Relaxed crystal structures

K4TiSiF12 (P-3m1), relaxed in r2SCAN:
{"group": "P-3m1", "cell": {"a": 5.599, "c": 9.184}, "sites": [["Ti", "1a", 0, 0, 0], ["Si", "1b", 0, 0, 0.5], ["K", "2d", "1/3", "2/3", 0.8435], ["K", "2d", "1/3", "2/3", 0.3551], ["F", "6i", 0.1598, 0.8402, 0.1141], ["F", "6i", 0.1446, 0.8554, 0.6048]]}

Rb2K2TiSiF12 (P-3m1), relaxed in r2SCAN:
{"group": "P-3m1", "cell": {"a": 5.727, "c": 9.372}, "sites": [["Ti", "1a", 0, 0, 0], ["Si", "1b", 0, 0, 0.5], ["K", "2d", "1/3", "2/3", 0.8475], ["Rb", "2d", "1/3", "2/3", 0.355], ["F", "6i", 0.1569, 0.8431, 0.1111], ["F", "6i", 0.1411, 0.8589, 0.6033]]}

Rb2K2TiSiF12 (R-3m), relaxed in r2SCAN:
{"group": "R-3m", "cell": {"a": 5.897, "c": 28.748}, "sites": [["Ti", "3a", 0, 0, 0], ["Si", "3b", 0, 0, 0.5], ["Rb", "6c", 0, 0, 0.1265], ["K", "6c", 0, 0, 0.3765], ["F", "18h", 0.85, 0.15, 0.0373], ["F", "18h", 0.8647, 0.1353, 0.5343]]}

RbSiNH4F14 (I-4), relaxed in r2SCAN:
{"group": "I-4", "cell": {"a": 6.547, "c": 12.146}, "sites": [["Si", "2a", 0, 0, 0], ["Rb", "2c", 0, 0.5, 0.25], ["N", "2d", 0, 0.5, 0.75], ["F", "4e", 0, 0, 0.1383], ["F", "8g", 0.0295, 0.2595, -0.0027], ["F", "8g", 0.2961, 0.4501, 0.0955], ["F", "8g", 0.1638, 0.5136, 0.8123], ["H", "8g", 0.2082, 0.3748, 0.0474]]}

KSiNH4F14 (P1), relaxed in r2SCAN:
{"group": "P1", "cell": {"a": 8.247, "b": 6.034, "c": 6.781, "alpha": 69.01, "beta": 63.46, "gamma": 93.81}, "sites": [["Si", "1a", -0.0564, -0.0483, 0.0438], ["K", "1a", 0.7762, 0.2001, 0.5195], ["N", "1a", 0.2166, 0.7405, 0.5005], ["F", "1a", 0.9627, 0.8747, 0.2939], ["F", "1a", -0.0745, 0.0353, 0.7937], ["F", "1a", 0.0719, 0.2479, -0.0668], ["F", "1a", 0.8209, 0.6565, 1.1514], ["F", "1a", 0.1477, 0.8802, -0.1019], ["F", "1a", 0.7401, 0.0291, 0.1859], ["F", "1a", 0.1561, 0.3654, 0.1919], ["F", "1a", 0.5028, 0.371, 0.3905], ["F", "1a", 0.4412, 0.9586, 0.8989], ["F", "1a", 0.6995, 0.372, 0.8751], ["H", "1a", 0.133, 0.3185, 0.0836], ["H", "1a", 0.6163, 0.4997, 0.2753], ["H", "1a", 0.3248, 0.933, 0.8992], ["H", "1a", 0.709, 0.2419, 0.9968], ["F", "1a", 0.3258, 0.6862, 0.5956], ["F", "1a", 0.0405, 0.6718, 0.673], ["F", "1a", 0.2356, 0.6242, 0.3644], ["F", "1a", 0.2687, 0.9801, 0.3665]]}

KSiNH4F14 (P1), relaxed in r2SCAN:
{"group": "P1", "cell": {"a": 5.585, "b": 6.546, "c": 7.962, "alpha": 66.18, "beta": 80.05, "gamma": 85.54}, "sites": [["K", "1a", 0, 0, 0.0001], ["Si", "1a", 0.2016, 0.4331, 0.2021], ["N", "1a", 0.5547, 0.6102, 0.598], ["H", "1a", 0.0776, 0.0894, 0.555], ["H", "1a", 0.4996, 0.813, 0.9637], ["H", "1a", 0.5947, 0.1492, 0.2951], ["H", "1a", 0.9598, 0.4911, 0.9138], ["F", "1a", 0.003, 0.279, 0.3912], ["F", "1a", 0.1158, 0.9683, 0.6661], ["F", "1a", 0.1611, 0.6483, 0.2668], ["F", "1a", 0.2381, 0.2278, 0.1279], ["F", "1a", 0.3711, 0.676, 0.5055], ["F", "1a", 0.3997, 0.5929, 0.01], ["F", "1a", 0.4367, 0.3348, 0.3248], ["F", "1a", 0.4975, 0.4211, 0.7419], ["F", "1a", 0.5565, 0.9646, 0.9146], ["F", "1a", 0.6032, 0.7621, 0.6551], ["F", "1a", 0.6856, 0.0217, 0.2872], ["F", "1a", 0.7462, 0.5766, 0.4902], ["F", "1a", 0.9577, 0.4509, 0.8092], ["F", "1a", 0.9648, 0.5401, 0.0759]]}

CsSiNH4F14 (P1), relaxed in r2SCAN:
{"group": "P1", "cell": {"a": 6.475, "b": 7.595, "c": 6.783, "alpha": 64.61, "beta": 76.16, "gamma": 92.47}, "sites": [["Si", "1a", -0.0108, 0.0108, -0.0055], ["Cs", "1a", 0.6961, 0.0982, 0.5064], ["N", "1a", 0.2317, 0.5823, 0.4897], ["F", "1a", 0.9515, 0.8443, 0.2644], ["F", "1a", 0.0237, 0.1778, 0.7258], ["F", "1a", 0.0796, 0.1924, 0.0535], ["F", "1a", 0.8986, 0.8308, 0.932], ["F", "1a", 0.2464, 0.9658, -0.0748], ["F", "1a", 0.7303, 0.0527, 0.0666], ["F", "1a", 0.1964, 0.5192, 0.3457], ["F", "1a", 0.6469, 0.5329, 0.2311], ["F", "1a", 0.335, 0.7133, 0.7991], ["F", "1a", 0.6333, 0.3502, 0.7853], ["H", "1a", 0.2362, 0.1652, 0.1967], ["H", "1a", 0.7467, 0.6488, 0.1166], ["H", "1a", 0.2811, 0.8045, 0.8537], ["H", "1a", 0.6651, 0.2388, 0.9031], ["F", "1a", 0.3479, 0.4706, 0.61], ["F", "1a", 0.0468, 0.5771, 0.6252], ["F", "1a", 0.3364, 0.765, 0.3728], ["F", "1a", 0.3146, 1.1435, 0.3057]]}

CsK2Si2NH4F20 (P1), relaxed in r2SCAN:
{"group": "P1", "cell": {"a": 7.593, "b": 5.59, "c": 10.631, "alpha": 87.06, "beta": 88.67, "gamma": 84.98}, "sites": [["N", "1a", 0.0007, 0.0016, -0.0518], ["Cs", "1a", 0.4894, 0.4759, 0.0702], ["K", "1a", -0.0074, 0.9667, 0.4229], ["K", "1a", 0.5334, 0.5166, 0.5834], ["Si", "1a", -0.0108, 0.4724, 0.2266], ["Si", "1a", 0.5005, -0.0004, 0.8063], ["F", "1a", 0.139, 0.9613, 0.0199], ["F", "1a", 0.8603, 0.0437, 0.0197], ["F", "1a", 0.9807, 0.8121, 0.8831], ["F", "1a", 0.0229, 0.1865, 0.87], ["F", "1a", 0.0191, 0.4583, 0.0694], ["F", "1a", 0.9628, 0.4865, 0.3833], ["F", "1a", 0.1258, 0.6936, 0.2262], ["F", "1a", 0.8547, 0.2498, 0.2274], ["F", "1a", 0.1693, 0.2613, 0.2502], ["F", "1a", 0.8094, 0.6814, 0.204], ["F", "1a", 0.4951, -0.0161, 0.9657], ["F", "1a", 0.508, 1.0147, 0.6485], ["F", "1a", 0.6153, 0.7284, 0.8077], ["F", "1a", 0.3875, 0.2707, 0.8071], ["F", "1a", 0.3049, 0.8627, 0.8053], ["F", "1a", 0.6968, 0.1364, 0.8085], ["F", "1a", 0.4192, 0.3895, 0.3654], ["F", "1a", 0.6522, 0.8202, 0.397], ["F", "1a", 0.1907, 0.7436, 0.6073], ["F", "1a", 0.8582, 0.2222, 0.6146], ["H", "1a", 0.3147, 0.3414, 0.3283], ["H", "1a", 0.7058, 0.7574, 0.3217], ["H", "1a", 0.2347, 0.8006, 0.6834], ["H", "1a", 0.793, 0.1743, 0.6891]]}

CsK2Si2NH4F20 (P21), relaxed in r2SCAN:
{"group": "P2_1", "cell": {"a": 5.667, "b": 19.053, "c": 7.986, "beta": 91.42}, "sites": [["Cs", "2a", 0.0161, 0, 0.4047], ["K", "2a", 0.0854, 0.2618, 0.4116], ["K", "2a", 0.4264, 0.8225, 0.9046], ["Si", "2a", 0.0606, 0.432, 0.0727], ["Si", "2a", 0.449, 0.6458, 0.5871], ["N", "2a", 0.4398, 0.083, 0.9135], ["H", "2a", 0.0551, 0.8552, 0.2257], ["H", "2a", 0.1582, 0.6727, 0.85], ["H", "2a", 0.3603, 0.4157, 0.3498], ["H", "2a", 0.4992, 0.7269, 0.2819], ["F", "2a", 0.0039, 0.5136, 0.0032], ["F", "2a", 0.0136, 0.8374, 0.3332], ["F", "2a", 0.0749, 0.7096, 0.9052], ["F", "2a", 0.1156, 0.3497, 0.1452], ["F", "2a", 0.1331, 0.8982, 0.0781], ["F", "2a", 0.1628, 0.9369, 0.7931], ["F", "2a", 0.188, 0.6524, 0.4854], ["F", "2a", 0.2534, 0.466, 0.2233], ["F", "2a", 0.2814, 0.4231, 0.9393], ["F", "2a", 0.2892, 0.1397, 0.311], ["F", "2a", 0.302, 0.132, 0.9747], ["F", "2a", 0.3068, 0.619, 0.7661], ["F", "2a", 0.3454, 0.0591, 0.7741], ["F", "2a", 0.3527, 0.6105, 0.1178], ["F", "2a", 0.4075, 0.175, 0.5883], ["F", "2a", 0.419, 0.3815, 0.4281], ["F", "2a", 0.4247, 0.7303, 0.652], ["F", "2a", 0.4585, 0.7527, 0.1828], ["F", "2a", 0.4666, 0.0318, 0.0212], ["F", "2a", 0.4738, 0.5619, 0.5261]]}

Na3Si2NH4F20 (P1), relaxed in r2SCAN:
{"group": "P1", "cell": {"a": 8.263, "b": 9.681, "c": 4.876, "alpha": 88.81, "beta": 97.69, "gamma": 110.52}, "sites": [["N", "1a", 0.0072, -0.0122, 0.1181], ["Na", "1a", 0.4947, 0.0076, 0.4792], ["Na", "1a", 0.0398, 0.4766, 0.5287], ["Na", "1a", 0.4897, 0.5245, 0.4714], ["Si", "1a", 0.6716, 0.3162, 0.0072], ["Si", "1a", 0.315, 0.6985, -0.026], ["F", "1a", 0.5197, 0.1825, 0.1463], ["F", "1a", 0.6479, 0.4483, 0.1922], ["F", "1a", 0.8334, 0.3025, 0.2363], ["F", "1a", 0.6952, 0.1847, 0.7934], ["F", "1a", 0.5102, 0.3314, 0.7496], ["F", "1a", 0.8208, 0.4461, 0.8339], ["F", "1a", 0.436, 0.8251, 0.7746], ["F", "1a", 0.324, 0.5605, 0.772], ["F", "1a", 0.127, 0.6914, 0.786], ["F", "1a", 0.3102, 0.8314, 0.1845], ["F", "1a", 0.5123, 0.7018, 0.1694], ["F", "1a", 0.2119, 0.567, 0.1906], ["F", "1a", 0.2894, 0.1041, 0.5661], ["F", "1a", 1.0006, 0.2343, 0.7287], ["F", "1a", 0.759, 0.6699, 0.6899], ["F", "1a", 0.7089, 0.9284, 0.3812], ["H", "1a", 0.3733, 0.1973, 0.6439], ["H", "1a", 0.8798, 0.2157, 0.7444], ["H", "1a", 0.7972, 0.5924, 0.7645], ["H", "1a", 0.6288, 0.834, 0.296], ["F", "1a", -0.1281, -0.0627, 0.9244], ["F", "1a", 0.1504, 0.0252, 0.0023], ["F", "1a", 1.0006, 0.1033, 0.2444], ["F", "1a", 1.0053, 0.8834, 0.2962]]}

CsSiNH4F14 (P21), relaxed in r2SCAN:
{"group": "P2_1", "cell": {"a": 5.377, "b": 12.499, "c": 8.286, "beta": 91.89}, "sites": [["Cs", "2a", 0.1672, 0, 0.3319], ["Si", "2a", 0.3336, 0.7546, 0.6279], ["N", "2a", 0.2843, 0.5096, 0.1668], ["H", "2a", 0.0331, 0.1847, 0.5889], ["H", "2a", 0.137, 0.8269, 0.9253], ["H", "2a", 0.3803, 0.1776, 0.1111], ["H", "2a", 0.3847, 0.3342, 0.6615], ["F", "2a", 0.0609, 0.7713, 0.5183], ["F", "2a", 0.0867, 0.1244, 0.6536], ["F", "2a", 0.1098, 0.8821, 0.0041], ["F", "2a", 0.1324, 0.5694, 0.0774], ["F", "2a", 0.156, 0.4488, 0.2629], ["F", "2a", 0.1709, 0.7438, 0.8018], ["F", "2a", 0.3155, 0.6219, 0.6064], ["F", "2a", 0.3277, 0.3854, 0.7381], ["F", "2a", 0.3498, 0.8876, 0.6496], ["F", "2a", 0.3582, 0.1269, 0.0245], ["F", "2a", 0.3946, 0.2423, 0.261], ["F", "2a", 0.4136, 0.4487, 0.0716], ["F", "2a", 0.4325, 0.5717, 0.2536], ["F", "2a", 0.4949, 0.7609, 0.4548]]}

CsBaSi2NH6F22 (P1), relaxed in r2SCAN:
{"group": "P1", "cell": {"a": 7.247, "b": 6.254, "c": 10.539, "alpha": 87.19, "beta": 88.65, "gamma": 96.15}, "sites": [["N", "1a", -0.0082, -0.0015, 0.9712], ["Cs", "1a", 0.516, 0.4575, 0.0506], ["Ba", "1a", 0.2325, 0.2037, 0.4949], ["Si", "1a", 1.0305, 0.4881, 0.211], ["Si", "1a", 0.4929, 0.9685, 0.8071], ["F", "1a", 0.1382, 0.9736, 0.0387], ["F", "1a", 0.8592, 0.054, 0.0447], ["F", "1a", 0.9342, 0.8167, 0.9196], ["F", "1a", 0.036, 0.1478, 0.8807], ["F", "1a", 0.0526, 0.4339, 0.0581], ["F", "1a", 1.0192, 0.5409, 0.3694], ["F", "1a", 0.2256, 0.6732, 0.1953], ["F", "1a", 0.8391, 0.3043, 0.2338], ["F", "1a", 0.1701, 0.295, 0.2493], ["F", "1a", 0.8949, 0.68, 0.1753], ["F", "1a", 0.5257, 0.9221, 0.9629], ["F", "1a", 0.4603, 0.0105, 0.6506], ["F", "1a", 0.5859, 0.7351, 0.7761], ["F", "1a", 0.3951, 0.1914, 0.8369], ["F", "1a", 0.2789, 0.8175, 0.8233], ["F", "1a", 0.7082, 0.1085, 0.7925], ["F", "1a", 0.3635, 0.895, 0.3604], ["F", "1a", 0.5583, 0.3535, 0.3603], ["F", "1a", 0.9543, 0.9269, 0.4039], ["F", "1a", 0.0758, 0.8591, 0.6464], ["F", "1a", 0.9286, 0.2896, 0.6309], ["F", "1a", 0.4036, 0.5298, 0.6172], ["H", "1a", 0.3057, 0.8059, 0.2975], ["H", "1a", 0.676, 0.3283, 0.3234], ["H", "1a", 0.9653, 0.7779, 0.3964], ["H", "1a", 0.1606, 0.8252, 0.7115], ["H", "1a", 0.8314, 0.2125, 0.6838], ["H", "1a", 0.4807, 0.6064, 0.677]]}

CsBaSi2NH6F22 (P1), relaxed in r2SCAN:
{"group": "P1", "cell": {"a": 7.415, "b": 6.723, "c": 9.22, "alpha": 92.55, "beta": 90.69, "gamma": 96.92}, "sites": [["N", "1a", -0.0121, -0.0375, 0.9664], ["Cs", "1a", 0.5264, 0.4905, 0.0369], ["Ba", "1a", 0.2554, 0.2455, 0.5135], ["Si", "1a", 0.0305, 0.4862, 0.2173], ["Si", "1a", 0.4905, 0.0074, 0.804], ["F", "1a", 0.1383, 0.0178, 0.0409], ["F", "1a", 0.8485, -0.0031, 0.046], ["F", "1a", 0.9755, 0.7694, 0.9303], ["F", "1a", -0.0124, 0.0633, 0.8481], ["F", "1a", -0.0163, 0.4017, 0.047], ["F", "1a", 0.0898, 0.5687, 0.3948], ["F", "1a", 0.1958, 0.6669, 0.1591], ["F", "1a", 0.8762, 0.306, 0.2832], ["F", "1a", 0.1924, 0.33, 0.2321], ["F", "1a", 0.8784, 0.6483, 0.2112], ["F", "1a", 0.5101, 0.0298, 0.9842], ["F", "1a", 0.4703, -0.0172, 0.6228], ["F", "1a", 0.6385, 0.8283, 0.7994], ["F", "1a", 0.3413, 0.1795, 0.8034], ["F", "1a", 0.3142, 0.82, 0.8219], ["F", "1a", 0.6682, 0.1913, 0.7904], ["F", "1a", 0.3222, 0.9568, 0.3119], ["F", "1a", 0.5647, 0.3411, 0.3541], ["F", "1a", 0.0619, 0.8751, 0.5507], ["F", "1a", 0.1445, 0.5212, 0.7078], ["F", "1a", 0.8891, 0.223, 0.5904], ["F", "1a", 0.5277, 0.5311, 0.6361], ["H", "1a", 0.2719, 0.8379, 0.2569], ["H", "1a", 0.6912, 0.327, 0.3399], ["H", "1a", 0.0664, 0.7557, 0.4909], ["H", "1a", 0.218, 0.6415, 0.7426], ["H", "1a", 0.7961, 0.2151, 0.6617], ["H", "1a", 0.576, 0.6533, 0.6868]]}

CsSrSi2NH6F22 (P1), relaxed in r2SCAN:
{"group": "P1", "cell": {"a": 7.384, "b": 6.594, "c": 9.082, "alpha": 91.53, "beta": 90.54, "gamma": 99.18}, "sites": [["N", "1a", -0.0124, -0.0345, 0.9689], ["Cs", "1a", 0.5223, 0.4938, 0.0349], ["Sr", "1a", 0.2499, 0.2369, 0.5195], ["Si", "1a", 0.0176, 0.4831, 0.2295], ["Si", "1a", 0.4921, 0.0107, 0.7946], ["F", "1a", 0.1411, 0.0125, 0.0447], ["F", "1a", 0.8493, -0.0054, 0.0519], ["F", "1a", 0.9677, 0.7711, 0.9247], ["F", "1a", -0.0083, 0.0808, 0.8536], ["F", "1a", -0.0127, 0.4049, 0.0538], ["F", "1a", 0.064, 0.5588, 0.4114], ["F", "1a", 0.2103, 0.6533, 0.1826], ["F", "1a", 0.8316, 0.3141, 0.2799], ["F", "1a", 0.1524, 0.3028, 0.2591], ["F", "1a", 0.8899, 0.6674, 0.2097], ["F", "1a", 0.5148, 0.0291, 0.9774], ["F", "1a", 0.4672, -0.0061, 0.611], ["F", "1a", 0.6395, 0.8333, 0.7861], ["F", "1a", 0.3418, 0.1802, 0.7969], ["F", "1a", 0.3143, 0.8117, 0.8153], ["F", "1a", 0.6729, 0.2045, 0.7791], ["F", "1a", 0.3141, 0.9698, 0.3229], ["F", "1a", 0.5278, 0.3561, 0.3573], ["F", "1a", 0.0706, 0.8738, 0.5658], ["F", "1a", 0.1431, 0.4932, 0.71], ["F", "1a", 0.8988, 0.2017, 0.5781], ["F", "1a", 0.51, 0.5305, 0.6256], ["H", "1a", 0.2719, 0.8396, 0.2736], ["H", "1a", 0.6538, 0.3378, 0.3412], ["H", "1a", 0.0638, 0.7521, 0.504], ["H", "1a", 0.2162, 0.6209, 0.7412], ["H", "1a", 0.8062, 0.2097, 0.6501], ["H", "1a", 0.5657, 0.6542, 0.6759]]}

RbSrSi2NH6F22 (P1), relaxed in r2SCAN:
{"group": "P1", "cell": {"a": 7.348, "b": 6.488, "c": 9.04, "alpha": 91.78, "beta": 89.41, "gamma": 99.82}, "sites": [["N", "1a", -0.0271, -0.0509, 0.9686], ["Rb", "1a", 0.5085, 0.4821, 0.0473], ["Sr", "1a", 0.2545, 0.2424, 0.5209], ["Si", "1a", 0.0205, 0.4722, 0.227], ["Si", "1a", 0.4859, 0.0227, 0.8063], ["F", "1a", 0.1224, -0.0027, 0.0484], ["F", "1a", 0.8293, -0.0204, 0.0485], ["F", "1a", 0.9523, 0.7507, 0.9245], ["F", "1a", -0.0142, 0.0652, 0.852], ["F", "1a", -0.0064, 0.3871, 0.052], ["F", "1a", 0.065, 0.5561, 0.4083], ["F", "1a", 0.2107, 0.6526, 0.1758], ["F", "1a", 0.8386, 0.293, 0.2827], ["F", "1a", 0.1638, 0.2988, 0.2574], ["F", "1a", 0.8838, 0.6494, 0.2063], ["F", "1a", 0.5004, 0.0404, 0.9903], ["F", "1a", 0.4695, 0.0065, 0.6214], ["F", "1a", 0.6255, 0.8343, 0.8], ["F", "1a", 0.3423, 0.201, 0.8069], ["F", "1a", 0.2999, 0.8252, 0.8232], ["F", "1a", 0.6741, 0.2148, 0.7937], ["F", "1a", 0.3265, 0.9614, 0.3303], ["F", "1a", 0.5347, 0.3596, 0.3484], ["F", "1a", 0.069, 0.8745, 0.5659], ["F", "1a", 0.1427, 0.5021, 0.7072], ["F", "1a", 0.8978, 0.2024, 0.5851], ["F", "1a", 0.5169, 0.5417, 0.6173], ["H", "1a", 0.279, 0.8366, 0.2735], ["H", "1a", 0.6598, 0.3316, 0.3355], ["H", "1a", 0.0635, 0.7511, 0.5034], ["H", "1a", 0.2122, 0.6322, 0.744], ["H", "1a", 0.8075, 0.2178, 0.6595], ["H", "1a", 0.5632, 0.661, 0.6788]]}

RbSrSi2NH6F22 (P1), relaxed in r2SCAN:
{"group": "P1", "cell": {"a": 7.341, "b": 10.717, "c": 11.545, "alpha": 109.09, "beta": 92.44, "gamma": 95.75}, "sites": [["Rb", "1a", -0.0003, -0.0001, 0.0003], ["Rb", "1a", 0.0652, 0.4729, 0.4272], ["Sr", "1a", 0.3283, 0.8925, 0.3016], ["Sr", "1a", 0.3396, 0.37, 0.8077], ["Si", "1a", 0.0861, 0.8385, 0.5446], ["Si", "1a", 0.099, 0.3594, 0.0718], ["Si", "1a", 0.4951, 0.9156, 0.0292], ["Si", "1a", 0.6184, 0.394, 0.5554], ["N", "1a", 0.595, 0.3112, 0.1848], ["N", "1a", 0.5967, 0.793, 0.6759], ["H", "1a", 0.0043, 0.0888, 0.6948], ["H", "1a", 0.0291, 0.6113, 0.1754], ["H", "1a", 0.2658, 0.6958, 0.8683], ["H", "1a", 0.3451, 0.2297, 0.4124], ["H", "1a", 0.3465, 0.0522, 0.7121], ["H", "1a", 0.3867, 0.5903, 0.2239], ["H", "1a", 0.4903, 0.6413, 0.027], ["H", "1a", 0.5394, 0.1118, 0.535], ["H", "1a", 0.7762, 0.3115, 0.901], ["H", "1a", 0.8086, 0.8253, 0.3687], ["H", "1a", 0.9036, 0.9258, 0.258], ["H", "1a", 0.9938, 0.3767, 0.638], ["F", "1a", 0.0153, 0.9544, 0.2286], ["F", "1a", 0.0411, 0.1809, 0.7388], ["F", "1a", 0.0566, 0.7227, 0.6105], ["F", "1a", 0.079, 0.2702, 0.167], ["F", "1a", 0.0806, 0.7018, 0.1904], ["F", "1a", 0.1168, 0.9539, 0.4752], ["F", "1a", 0.1189, 0.4511, 0.9794], ["F", "1a", 0.1227, 0.3654, 0.6263], ["F", "1a", 0.228, 0.7487, 0.4467], ["F", "1a", 0.2373, 0.6016, 0.8267], ["F", "1a", 0.2386, 0.2583, 0.9864], ["F", "1a", 0.2694, 0.9163, 0.6478], ["F", "1a", 0.2846, 0.4552, 0.1679], ["F", "1a", 0.2979, 0.1381, 0.368], ["F", "1a", 0.3138, 0.8438, 0.9188], ["F", "1a", 0.3375, 0.9868, 0.1267], ["F", "1a", 0.4152, 0.3699, 0.4632], ["F", "1a", 0.4156, 0.1369, 0.7576], ["F", "1a", 0.4437, 0.2448, 0.1996], ["F", "1a", 0.4471, 0.7278, 0.6954], ["F", "1a", 0.4481, 0.7802, 0.0817], ["F", "1a", 0.4645, 0.6708, 0.2685], ["F", "1a", 0.5109, 0.5493, 0.9935], ["F", "1a", 0.5151, 0.4844, 0.6772], ["F", "1a", 0.5273, 0.046, 0.9822], ["F", "1a", 0.5333, 0.0164, 0.4972], ["F", "1a", 0.5343, 0.2569, 0.5931], ["F", "1a", 0.585, 0.3279, 0.0775], ["F", "1a", 0.5929, 0.7804, 0.5588], ["F", "1a", 0.6052, 0.92, 0.7414], ["F", "1a", 0.6208, 0.4292, 0.2719], ["F", "1a", 0.6387, 0.8314, 0.9332], ["F", "1a", 0.6612, 0.9797, 0.1426], ["F", "1a", 0.6785, 0.3417, 0.8643], ["F", "1a", 0.6862, 0.5279, 0.5184], ["F", "1a", 0.7137, 0.2961, 0.4354], ["F", "1a", 0.7342, 0.2461, 0.1929], ["F", "1a", 0.7408, 0.7451, 0.707], ["F", "1a", 0.749, 0.8688, 0.3179], ["F", "1a", 0.8129, 0.4145, 0.6477], ["F", "1a", 0.9, 0.7601, 0.442], ["F", "1a", 0.9092, 0.2656, 0.9851], ["F", "1a", 0.9459, 0.9353, 0.6413], ["F", "1a", 0.9607, 0.4686, 0.1608]]}

RbSrSi2NH6F22 (P1), relaxed in r2SCAN:
{"group": "P1", "cell": {"a": 7.03, "b": 7.038, "c": 9.691, "alpha": 91.46, "beta": 83.73, "gamma": 72.6}, "sites": [["Rb", "1a", 0.1267, -0.0011, 0.107], ["Sr", "1a", 0.3147, 0.7525, 0.4907], ["Si", "1a", 0.0296, 0.55, 0.2073], ["Si", "1a", 0.4826, -0.0149, 0.7593], ["N", "1a", 0.6002, 0.4498, 0.9483], ["H", "1a", 0.1759, 0.2124, 0.3668], ["H", "1a", 0.2672, 0.3472, 0.6371], ["H", "1a", 0.6571, 0.6168, 0.655], ["H", "1a", 0.637, 0.827, 0.2335], ["H", "1a", 0.69, 0.4757, 0.3359], ["H", "1a", 0.851, -0.0253, 0.6573], ["F", "1a", 0.1798, 0.5783, 0.0692], ["F", "1a", 0.1442, 0.107, 0.4164], ["F", "1a", 0.229, 0.4494, 0.5721], ["F", "1a", 0.1223, 0.6976, 0.3051], ["F", "1a", 0.2078, 0.3426, 0.2477], ["F", "1a", 0.3075, 0.2101, 0.7516], ["F", "1a", 0.3062, 0.8661, 0.7602], ["F", "1a", 0.4644, 0.4761, 0.8629], ["F", "1a", 0.4524, 0.0118, 0.9322], ["F", "1a", 0.5168, 0.9548, 0.5838], ["F", "1a", 0.5743, 0.6173, 1.0213], ["F", "1a", 0.5844, 0.311, 1.0328], ["F", "1a", 0.5583, 0.4659, 0.3244], ["F", "1a", 0.4941, 0.8672, 0.2655], ["F", "1a", 0.6164, 0.5285, 0.5945], ["F", "1a", 0.6689, 0.096, 0.7522], ["F", "1a", 0.6638, 0.7582, 0.7663], ["F", "1a", 0.7798, 0.3945, 0.8764], ["F", "1a", 0.8464, 0.7633, 0.1699], ["F", "1a", 0.9298, 0.4091, 0.1123], ["F", "1a", 0.8755, 0.5293, 0.3493], ["F", "1a", 0.9658, -0.111, 0.5993]]}

CsBaSi2NH6F22 (P1), relaxed in r2SCAN:
{"group": "P1", "cell": {"a": 6.222, "b": 7.368, "c": 10.049, "alpha": 89.38, "beta": 88.79, "gamma": 80.38}, "sites": [["Cs", "1a", 0, 0, 0], ["Ba", "1a", 0.2725, 0.7567, 0.4674], ["Si", "1a", 0.0328, 0.5202, 0.1726], ["Si", "1a", 0.4808, 0.0054, 0.761], ["N", "1a", 0.5516, 0.4882, 0.9226], ["H", "1a", 0.1898, 0.1698, 0.2696], ["H", "1a", 0.2195, 0.3482, 0.663], ["H", "1a", 0.6868, 0.694, 0.6586], ["H", "1a", 0.6942, 0.7951, 0.2622], ["H", "1a", 0.7124, 0.4725, 0.3623], ["H", "1a", 0.8452, 0.0768, 0.6346], ["F", "1a", 0.1093, 0.5392, 0.013], ["F", "1a", 0.153, 0.0531, 0.2984], ["F", "1a", 0.1826, 0.4665, 0.6203], ["F", "1a", 0.1986, 0.6702, 0.2148], ["F", "1a", 0.2338, 0.3382, 0.1986], ["F", "1a", 0.274, 0.1894, 0.7601], ["F", "1a", 0.3024, 0.8567, 0.7646], ["F", "1a", 0.4222, 0.5075, 0.8205], ["F", "1a", 0.4823, 0.0111, 0.9274], ["F", "1a", 0.485, 0.9971, 0.5945], ["F", "1a", 0.5134, 0.6361, -0.0039], ["F", "1a", 0.5191, 0.3446, -0.007], ["F", "1a", 0.5605, 0.4666, 0.365], ["F", "1a", 0.6098, 0.8613, 0.3332], ["F", "1a", 0.6551, 0.6062, 0.5942], ["F", "1a", 0.6708, 0.1492, 0.7524], ["F", "1a", 0.696, 0.8223, 0.7666], ["F", "1a", 0.7556, 0.465, 0.8785], ["F", "1a", 0.8246, 0.7059, 0.1505], ["F", "1a", 0.8615, 0.3782, 0.133], ["F", "1a", 0.9536, 0.5146, 0.3366], ["F", "1a", 0.9576, 0.0267, 0.5734]]}
